Relaxed crystal structures

LiAg3Ir2O6 (C2/m), relaxed in PBE:
{"group": "C2/m", "cell": {"a": 5.34, "b": 9.234, "c": 6.6, "beta": 105.72}, "sites": [["Li", "2a", 0, 0, 0], ["Ag", "2d", 0, 0.5, 0.5], ["Ag", "4h", 0, 0.1717, 0.5], ["Ir", "4g", 0, 0.3333, 0], ["O", "4i", 0.4102, 0, 0.1643], ["O", "8j", 0.1226, 0.1771, 0.836]]}

LiAg3Mn2O6 (C2/m), relaxed in PBE:
{"group": "C2/m", "cell": {"a": 5.114, "b": 8.847, "c": 6.435, "beta": 105.39}, "sites": [["Li", "2a", 0, 0, 0], ["Ag", "2d", 0, 0.5, 0.5], ["Ag", "4h", 0, 0.1694, 0.5], ["Mn", "4g", 0, 0.3333, 0], ["O", "4i", 0.418, 0, 0.1622], ["O", "8j", 0.1276, 0.1807, 0.8387]]}

Ag2FeO4 (Fddd), relaxed in PBE:
{"group": "Fddd", "origin": 2, "cell": {"a": 6.144, "b": 12.247, "c": 10.515}, "sites": [["Fe", "8a", 0.125, 0.125, 0.125], ["Ag", "16g", 0.125, 0.125, 0.4636], ["O", "32h", -0.0346, 0.0483, 0.2195]]}

AgBiMn2O6 (Imma), relaxed in PBE:
{"group": "Imma", "cell": {"a": 6.943, "b": 7.032, "c": 9.886}, "sites": [["Mn", "4a", 0, 0, 0], ["Mn", "4c", 0.25, 0.25, 0.25], ["Bi", "4b", 0, 0, 0.5], ["Ag", "4d", 0.25, 0.25, 0.75], ["O", "4e", 0, 0.25, 0.3212], ["O", "4e", 0, 0.25, 0.9284], ["O", "16j", 0.2011, 0.0569, 0.1224]]}

AgLa2MnO6 (P21/c), relaxed in PBE:
{"group": "P2_1/n", "cell": {"a": 5.638, "b": 6.117, "c": 7.693, "beta": 88.79}, "sites": [["La", "4e", 0.9811, 0.0726, 0.2495], ["Mn", "2b", 0.5, 0, 0], ["Ag", "2c", 0, 0.5, 0], ["O", "4e", 0.1082, 0.4559, 0.2646], ["O", "4e", 0.6509, 0.2736, 0.0592], ["O", "4e", 0.2153, 0.1558, 0.9544]]}

Ag2MnTeO6 (P-31c), relaxed in PBE:
{"group": "P-31c", "cell": {"a": 5.191, "c": 11.326}, "sites": [["Te", "2a", 0, 0, 0.25], ["Mn", "2c", "1/3", "2/3", 0.25], ["Ag", "4f", "1/3", "2/3", 0.9621], ["O", "12i", 0.2882, 0.9464, 0.1539]]}

AgMnTeO6 (C2), relaxed in PBE:
{"group": "C2", "cell": {"a": 5.197, "b": 8.728, "c": 4.973, "beta": 96.77}, "sites": [["Ag", "2a", 0, 0, 0], ["Mn", "2b", 0, 0.3332, 0.5], ["Te", "2b", 0, 0.6653, 0.5], ["O", "4c", 0.5995, 0.9932, 0.2846], ["O", "4c", 0.1613, 0.1874, 0.2818], ["O", "4c", 0.1734, 0.8145, 0.2828]]}

AgMnTeO6 (C2), relaxed in PBE:
{"group": "C2", "cell": {"a": 5.087, "b": 8.889, "c": 4.93, "beta": 93.23}, "sites": [["Ag", "2b", 0, 0.0009, 0.5], ["Mn", "2a", 0, 0.3333, 0], ["Te", "2a", 0, 0.6684, 0], ["O", "4c", 0.1348, 0.4966, 0.219], ["O", "4c", 0.1905, 0.1912, 0.2168], ["O", "4c", 0.2054, 0.8157, 0.2173]]}

AgCrTeO6 (P312), relaxed in PBE:
{"group": "P312", "cell": {"a": 5.135, "c": 5.035}, "sites": [["Ag", "1a", 0, 0, 0], ["Cr", "1d", "1/3", "2/3", 0.5], ["Te", "1f", "2/3", "1/3", 0.5], ["O", "6l", 0.3783, 0.9886, 0.2857]]}

AgMnSbO6 (P312), relaxed in PBE:
{"group": "P312", "cell": {"a": 5.147, "c": 4.693}, "sites": [["Ag", "1a", 0, 0, 0], ["Mn", "1d", "1/3", "2/3", 0.5], ["Sb", "1f", "2/3", "1/3", 0.5], ["O", "6l", 0.3627, 0.981, 0.2729]]}
